Relaxed structures: P42/mnm IrO2(110) on Pm-3m KMgF3(100)

4 cells of IrO2(110) on 5 of KMgF3(100), with [1-1-2] along [012]; the film is strained by −1.1% and −1.2% in the plane and +0.6% along its normal. The learned potential PET-MAD placed the film on the substrate, for up to three pairs of terminations. DFT then relaxed up to 6 Å on each side of the interface, with the rest of the substrate held and the rest of the film rigid, and the same atoms of each slab alone.

The interface (75 F, 32 Ir, 25 K, 25 Mg and 64 O atoms), relaxed in r2SCAN+rVV10:
221
Lattice="3.95 7.9 0 -7.9 3.95 0 0 0 44.8" pbc="T T F"
F -1.979 1.975 6.58
F -5.929 5.925 6.58
F -1.979 5.925 6.58
F 1.971 5.925 6.58
F -1.979 9.875 6.58
K -3.951 3.949 6.655
K -0.001 3.949 6.655
K -3.951 7.899 6.655
K -0.001 7.899 6.655
K 3.949 7.899 6.655
Mg -1.978 1.975 8.559
F -0.002 1.975 8.575
F -5.926 3.95 8.576
F -1.976 3.95 8.576
F 1.974 3.95 8.576
Mg -5.928 5.925 8.559
F -3.952 5.925 8.575
Mg -1.978 5.925 8.559
F -0.002 5.925 8.575
Mg 1.972 5.925 8.559
F -1.976 7.9 8.576
F 1.974 7.9 8.576
F -3.952 9.875 8.575
Mg -1.978 9.875 8.559
F -0.002 9.875 8.575
F -1.977 1.975 10.552
K -3.953 3.946 10.564
K -0.003 3.946 10.564
F -5.927 5.925 10.552
F -1.977 5.925 10.552
F 1.973 5.925 10.552
K -3.953 7.896 10.564
K -0.003 7.896 10.564
K 3.947 7.896 10.564
F -1.977 9.875 10.552
F -3.95 1.975 12.538
Mg -1.975 1.975 12.538
F 0 1.975 12.538
F -5.925 3.95 12.538
F -1.975 3.95 12.538
F 1.975 3.95 12.538
Mg -5.925 5.925 12.538
F -3.95 5.925 12.538
Mg -1.975 5.925 12.538
F 0 5.925 12.538
Mg 1.975 5.925 12.538
F -1.975 7.9 12.538
F 1.975 7.9 12.538
F -3.95 9.875 12.538
Mg -1.975 9.875 12.538
K 0 0 14.513
F -1.975 1.975 14.513
K -3.95 3.95 14.513
K 0 3.95 14.513
F -5.925 5.925 14.513
F -1.975 5.925 14.513
F 1.975 5.925 14.513
K -3.95 7.9 14.513
K 0 7.9 14.513
F -1.975 9.875 14.513
F -3.95 1.975 16.488
Mg -1.975 1.975 16.488
F 0 1.975 16.488
F -5.925 3.95 16.488
F -1.975 3.95 16.488
F 1.975 3.95 16.488
Mg -5.925 5.925 16.488
F -3.95 5.925 16.488
Mg -1.975 5.925 16.488
F 0 5.925 16.488
Mg 1.975 5.925 16.488
F -1.975 7.9 16.488
F 1.975 7.9 16.488
F -3.95 9.875 16.488
Mg -1.975 9.875 16.488
K 0 0 18.463
F -1.975 1.975 18.463
K -3.95 3.95 18.463
K 0 3.95 18.463
F -5.925 5.925 18.463
F -1.975 5.925 18.463
F 1.975 5.925 18.463
K -3.95 7.9 18.463
K 0 7.9 18.463
F -1.975 9.875 18.463
Mg -1.966 1.968 20.43
F 0.007 1.978 20.405
F -0.006 5.921 20.404
Mg 1.967 5.931 20.43
F 1.975 7.899 20.381
F -3.95 9.877 20.434
Mg -1.975 9.875 20.437
F 0.001 9.872 20.434
F -5.918 3.954 20.456
F -1.987 3.957 20.46
Mg -5.939 5.923 20.497
F -3.95 5.924 20.515
Mg -1.96 5.926 20.497
F -5.912 7.892 20.46
F -1.982 7.896 20.455
K -3.928 3.96 22.343
K -3.971 7.888 22.341
F -1.891 1.898 22.377
K -7.894 3.947 22.369
K -0.001 3.95 22.374
F 1.893 6 22.376
K -0.003 7.9 22.368
F -1.975 9.874 22.414
F -6.075 5.877 22.569
F -1.825 5.972 22.567
F -4.06 2.12 24.116
F -3.95 5.924 24.074
F 1.977 7.898 24.107
F -3.839 9.723 24.116
F -1.789 3.689 24.16
F 1.786 4.208 24.161
Mg -2.195 1.861 24.384
Mg 2.197 6.035 24.384
Mg -1.974 9.872 24.42
Mg -5.643 6.449 24.748
Mg -2.258 5.398 24.752
F 0.461 2.251 25.427
F -6.238 3.592 25.414
F -0.462 5.643 25.428
F -1.662 8.25 25.414
O -2.418 1.508 26.293
O -3.353 4.502 26.264
O 2.416 6.386 26.293
O -4.55 7.341 26.264
O -3.127 9.485 27.431
O -0.824 10.258 27.432
O -0.152 0.587 27.484
Ir 0.482 2.448 27.491
Ir -2.948 2.975 27.489
Ir -6.412 3.453 27.48
O -1.13 3.576 27.47
O 1.129 4.316 27.47
O -5.773 5.303 27.474
Ir -0.483 5.445 27.492
Ir -3.951 5.922 27.51
O -2.129 6.54 27.473
O 0.151 7.306 27.485
Ir 1.974 7.897 27.495
Ir -1.489 8.39 27.48
Ir -4.954 8.869 27.489
O -2.472 1.482 28.713
O -3.448 4.442 28.722
O 2.47 6.411 28.713
O -4.454 7.402 28.722
O 0.497 2.473 29.433
O -6.439 3.438 29.424
O -0.5 5.419 29.433
O -1.465 8.403 29.424
Ir -2.472 1.477 30.66
O -4.102 2.581 30.66
O -1.827 3.335 30.666
Ir -0.002 3.946 30.661
Ir -3.457 4.439 30.663
O 1.824 4.556 30.666
Ir -6.915 4.932 30.655
O -5.088 5.54 30.661
O -2.816 6.302 30.661
Ir 2.468 6.415 30.66
Ir -0.989 6.909 30.655
Ir -4.447 7.403 30.663
O 0.837 7.516 30.659
O 3.109 8.276 30.66
O -3.802 9.261 30.66
Ir -1.977 9.871 30.657
O 0.491 2.464 31.885
O -6.421 3.452 31.885
O -0.496 5.427 31.885
O -1.484 8.389 31.885
O -2.469 1.478 32.618
O -3.457 4.441 32.618
O 2.468 6.415 32.618
O -4.444 7.403 32.618
Ir -2.965 2.958 33.849
O 1.136 4.327 33.843
O -5.777 5.314 33.843
Ir -3.953 5.921 33.849
O 0.148 7.289 33.843
Ir 1.972 7.896 33.849
Ir -4.94 8.883 33.849
O -0.839 10.252 33.843
O -0.156 0.605 33.87
Ir 0.491 2.467 33.853
Ir -6.421 3.455 33.853
O -1.143 3.567 33.87
Ir -0.496 5.43 33.853
O -2.131 6.53 33.87
Ir -1.484 8.392 33.853
O -3.118 9.492 33.87
O -2.501 1.469 35.059
O -3.488 4.431 35.059
O 2.437 6.406 35.059
O -4.476 7.394 35.059
O 0.514 2.478 35.804
O -6.399 3.466 35.804
O -0.474 5.441 35.804
O -1.461 8.403 35.804
Ir -2.445 1.492 36.98
Ir -3.432 4.455 36.98
Ir 2.493 6.43 36.98
Ir -4.42 7.418 36.98
O -4.068 2.596 37.113
O -1.809 3.349 37.095
Ir 0.023 3.961 37.068
O 1.857 4.571 37.113
Ir -6.889 4.949 37.068
O -5.056 5.558 37.113
O -2.796 6.311 37.095
Ir -0.964 6.924 37.068
O 0.869 7.533 37.113
O 3.129 8.286 37.095
O -3.784 9.274 37.095
Ir -1.952 9.886 37.068
O 0.509 2.477 38.231
O -6.404 3.464 38.231
O -0.478 5.439 38.231
O -1.466 8.402 38.231

The strained slab of P42/mnm IrO2(110) alone (32 Ir and 64 O atoms), relaxed in r2SCAN+rVV10:
96
Lattice="3.95 7.9 0 -7.9 3.95 0 0 0 25.6" pbc="T T F"
O -2.439 1.487 6.805
O -3.426 4.449 6.806
O 2.499 6.424 6.806
O -4.414 7.412 6.805
O -0.115 0.615 7.973
Ir -2.93 2.969 7.986
O -1.103 3.578 7.973
O 1.167 4.334 7.986
O -5.745 5.322 7.986
Ir -3.917 5.931 7.986
O -2.09 6.54 7.973
O 0.179 7.297 7.986
Ir 2.008 7.906 7.986
Ir -4.904 8.894 7.986
O -3.078 9.503 7.973
O -0.808 10.259 7.986
Ir 0.528 2.475 8.07
Ir -6.385 3.463 8.07
Ir -0.46 5.438 8.07
Ir -1.447 8.4 8.07
O -2.448 1.483 9.234
O -3.435 4.446 9.234
O 2.489 6.421 9.234
O -4.423 7.408 9.234
O 0.445 2.447 9.987
O -6.468 3.434 9.987
O -0.543 5.409 9.987
O -1.53 8.372 9.987
Ir -2.47 1.475 11.191
O -4.101 2.577 11.178
O -1.831 3.334 11.205
Ir -0.003 3.943 11.206
Ir -3.457 4.438 11.191
O 1.824 4.552 11.178
Ir -6.915 4.931 11.206
O -5.089 5.54 11.178
O -2.818 6.297 11.205
Ir 2.468 6.413 11.191
Ir -0.99 6.906 11.206
Ir -4.445 7.401 11.191
O 0.836 7.515 11.178
O 3.107 8.272 11.205
O -3.805 9.259 11.205
Ir -1.978 9.868 11.206
O 0.493 2.462 12.433
O -6.42 3.45 12.433
O -0.495 5.425 12.433
O -1.482 8.387 12.433
O -2.468 1.476 13.166
O -3.455 4.439 13.166
O 2.47 6.414 13.166
O -4.443 7.401 13.166
O -0.154 0.603 14.419
Ir 0.493 2.465 14.401
Ir -2.964 2.957 14.398
Ir -6.42 3.453 14.401
O -1.142 3.565 14.419
O 1.137 4.325 14.392
O -5.775 5.312 14.392
Ir -0.495 5.428 14.401
Ir -3.951 5.919 14.398
O -2.129 6.528 14.419
O 0.15 7.287 14.392
Ir 1.974 7.894 14.398
Ir -1.482 8.39 14.401
Ir -4.939 8.882 14.398
O -3.117 9.49 14.419
O -0.837 10.25 14.392
O -2.499 1.467 15.607
O -3.486 4.429 15.607
O 2.438 6.404 15.607
O -4.474 7.392 15.607
O 0.515 2.476 16.352
O -6.397 3.464 16.352
O -0.472 5.439 16.352
O -1.46 8.401 16.352
Ir -2.443 1.491 17.529
Ir -3.43 4.453 17.529
Ir 2.495 6.428 17.529
Ir -4.418 7.416 17.529
O -1.807 3.347 17.643
Ir 0.025 3.959 17.617
Ir -6.888 4.947 17.617
O -2.795 6.31 17.643
Ir -0.963 6.922 17.617
O 3.13 8.285 17.643
O -3.782 9.272 17.643
Ir -1.95 9.884 17.617
O -4.067 2.594 17.661
O 1.858 4.569 17.661
O -5.054 5.556 17.661
O 0.871 7.531 17.661
O 0.51 2.475 18.779
O -6.402 3.463 18.779
O -0.477 5.438 18.779
O -1.465 8.4 18.779

The interface (75 F, 32 Ir, 25 K, 25 Mg and 64 O atoms), relaxed in r2SCAN+rVV10:
221
Lattice="3.95 7.9 0 -7.9 3.95 0 0 0 46.08" pbc="T T F"
F -3.953 1.976 7.009
F -0.003 1.976 7.009
F -5.934 3.95 7.009
F -1.984 3.95 7.009
F 1.966 3.949 7.009
F -3.953 5.926 7.009
F -0.003 5.926 7.009
F -1.984 7.899 7.009
F 1.966 7.899 7.009
F -3.953 9.876 7.009
Mg -1.979 1.976 7.119
Mg -5.929 5.926 7.119
Mg -1.979 5.926 7.119
Mg 1.971 5.926 7.119
Mg -1.979 9.876 7.119
K -3.953 3.949 9.003
K -0.003 3.949 9.003
K -3.953 7.899 9.003
K -0.003 7.899 9.003
K 3.947 7.899 9.003
F -1.976 1.975 9.058
F -5.926 5.925 9.058
F -1.976 5.925 9.058
F 1.974 5.925 9.058
F -1.976 9.875 9.058
Mg -1.974 1.976 11.039
F -0.002 1.974 11.03
F -5.929 3.951 11.031
F -1.979 3.95 11.031
F 1.971 3.95 11.031
Mg -5.924 5.926 11.039
F -3.952 5.925 11.03
Mg -1.974 5.926 11.039
F -0.002 5.924 11.03
Mg 1.976 5.926 11.039
F -1.979 7.901 11.031
F 1.971 7.901 11.031
F -3.952 9.874 11.03
Mg -1.974 9.876 11.039
F -0.002 9.874 11.03
K 0 0 13.019
F -1.975 1.975 13.019
K -3.95 3.95 13.019
K 0 3.95 13.019
F -5.925 5.925 13.019
F -1.975 5.925 13.019
F 1.975 5.925 13.019
K -3.95 7.9 13.019
K 0 7.9 13.019
F -1.975 9.875 13.019
F -3.95 1.975 14.994
Mg -1.975 1.975 14.994
F 0 1.975 14.994
F -5.925 3.95 14.994
F -1.975 3.95 14.994
F 1.975 3.95 14.994
Mg -5.925 5.925 14.994
F -3.95 5.925 14.994
Mg -1.975 5.925 14.994
F 0 5.925 14.994
Mg 1.975 5.925 14.994
F -1.975 7.9 14.994
F 1.975 7.9 14.994
F -3.95 9.875 14.994
Mg -1.975 9.875 14.994
K 0 0 16.969
F -1.975 1.975 16.969
K -3.95 3.95 16.969
K 0 3.95 16.969
F -5.925 5.925 16.969
F -1.975 5.925 16.969
F 1.975 5.925 16.969
K -3.95 7.9 16.969
K 0 7.9 16.969
F -1.975 9.875 16.969
F -3.95 1.975 18.944
Mg -1.975 1.975 18.944
F 0 1.975 18.944
F -5.925 3.95 18.944
F -1.975 3.95 18.944
F 1.975 3.95 18.944
Mg -5.925 5.925 18.944
F -3.95 5.925 18.944
Mg -1.975 5.925 18.944
F 0 5.925 18.944
Mg 1.975 5.925 18.944
F -1.975 7.9 18.944
F 1.975 7.9 18.944
F -3.95 9.875 18.944
Mg -1.975 9.875 18.944
F -2.021 2.033 20.94
K -3.987 3.912 20.938
K 0.016 3.925 20.917
F -5.861 5.904 20.93
F -1.993 5.934 20.896
F 1.922 5.929 20.919
K -3.978 7.921 20.922
K 0.02 7.937 20.936
K -3.95 11.845 20.935
F -1.953 9.818 20.955
F -0.006 1.981 22.773
F 1.967 3.939 22.85
Mg -1.987 5.928 22.784
F -3.961 9.858 22.828
F -5.927 3.917 22.899
Mg -5.942 5.903 22.927
Mg 1.957 5.93 22.898
F 1.952 7.918 22.86
Mg -1.959 2.007 22.954
F -1.991 4.016 23.025
F -3.912 5.917 23.049
F -0.063 5.924 22.991
Mg -2.007 9.84 22.991
F -0.014 9.871 22.984
F -1.986 7.839 23.054
F -6.084 5.898 24.841
F 2.018 5.918 24.796
K 3.853 7.87 24.843
F -1.796 2.011 24.885
K -4.08 3.84 24.951
K 0.198 3.971 24.967
K -4.099 7.897 24.965
K 0.106 8.026 24.993
F -2.136 9.84 24.98
F -1.627 6.214 26.303
O -3.644 2.273 27.141
O -4.586 5.241 27.14
O 1.363 7.248 27.139
O -5.627 8.186 27.118
O -1.294 1.414 28.307
O 0.974 2.163 28.31
O -5.937 3.159 28.305
Ir -4.109 3.763 28.334
O -2.282 4.365 28.291
O -0.011 5.127 28.291
Ir 1.817 5.74 28.307
Ir -1.643 6.229 28.297
Ir -5.1 6.722 28.317
O -3.272 7.339 28.265
O -0.993 8.089 28.292
Ir 0.833 8.702 28.331
O -4.252 10.295 28.267
Ir -0.657 3.269 28.391
Ir -7.561 4.258 28.388
Ir -2.615 9.196 28.36
O -5.604 8.204 29.548
O -3.628 2.278 29.568
O -4.608 5.244 29.563
O 1.323 7.215 29.556
O -0.691 3.262 30.309
O -7.654 4.227 30.309
O -1.667 6.225 30.268
O -2.702 9.165 30.285
O -2.017 1.172 31.521
Ir -0.189 1.779 31.524
Ir -3.645 2.274 31.514
O -5.277 3.374 31.496
O -3.003 4.135 31.519
Ir -1.178 4.753 31.512
Ir -4.632 5.235 31.51
O 0.651 5.353 31.501
O 2.92 6.104 31.518
O -6.262 6.336 31.495
O -3.99 7.092 31.516
Ir 1.295 7.211 31.509
Ir -2.162 7.694 31.506
Ir -5.619 8.197 31.505
O -0.337 8.312 31.5
Ir -3.153 10.661 31.517
O -0.683 3.26 32.745
O -7.595 4.247 32.745
O -1.67 6.222 32.745
O -2.658 9.185 32.745
O -3.643 2.273 33.478
O -4.631 5.236 33.478
O 1.294 7.211 33.478
O -5.618 8.198 33.478
O -1.33 1.4 34.73
O 0.95 2.16 34.703
O -5.963 3.147 34.703
Ir -0.683 3.263 34.713
Ir -4.139 3.754 34.709
Ir -7.595 4.25 34.713
O -2.317 4.363 34.73
O -0.038 5.122 34.703
Ir 1.786 5.729 34.709
Ir -1.67 6.225 34.713
Ir -5.127 6.716 34.709
O -3.305 7.325 34.73
O -1.025 8.085 34.703
Ir 0.798 8.691 34.709
Ir -2.658 9.188 34.713
O -4.292 10.288 34.73
O -3.675 2.264 35.918
O -4.662 5.227 35.918
O 1.263 7.202 35.918
O -5.649 8.189 35.918
O -0.66 3.274 36.664
O -7.572 4.261 36.664
O -1.647 6.236 36.664
O -2.635 9.199 36.664
Ir -3.618 2.288 37.84
Ir -4.606 5.251 37.84
Ir 1.319 7.225 37.84
Ir -5.593 8.213 37.84
Ir -0.163 1.794 37.928
Ir -1.15 4.757 37.928
Ir -2.138 7.719 37.928
Ir -3.126 10.682 37.928
O -1.995 1.182 37.955
O -5.242 3.391 37.972
O -2.983 4.144 37.955
O 0.683 5.366 37.972
O 2.942 6.119 37.955
O -6.23 6.354 37.972
O -3.97 7.107 37.955
O -0.305 8.329 37.972
O -0.665 3.272 39.09
O -7.577 4.26 39.09
O -1.652 6.235 39.09
O -2.64 9.197 39.09
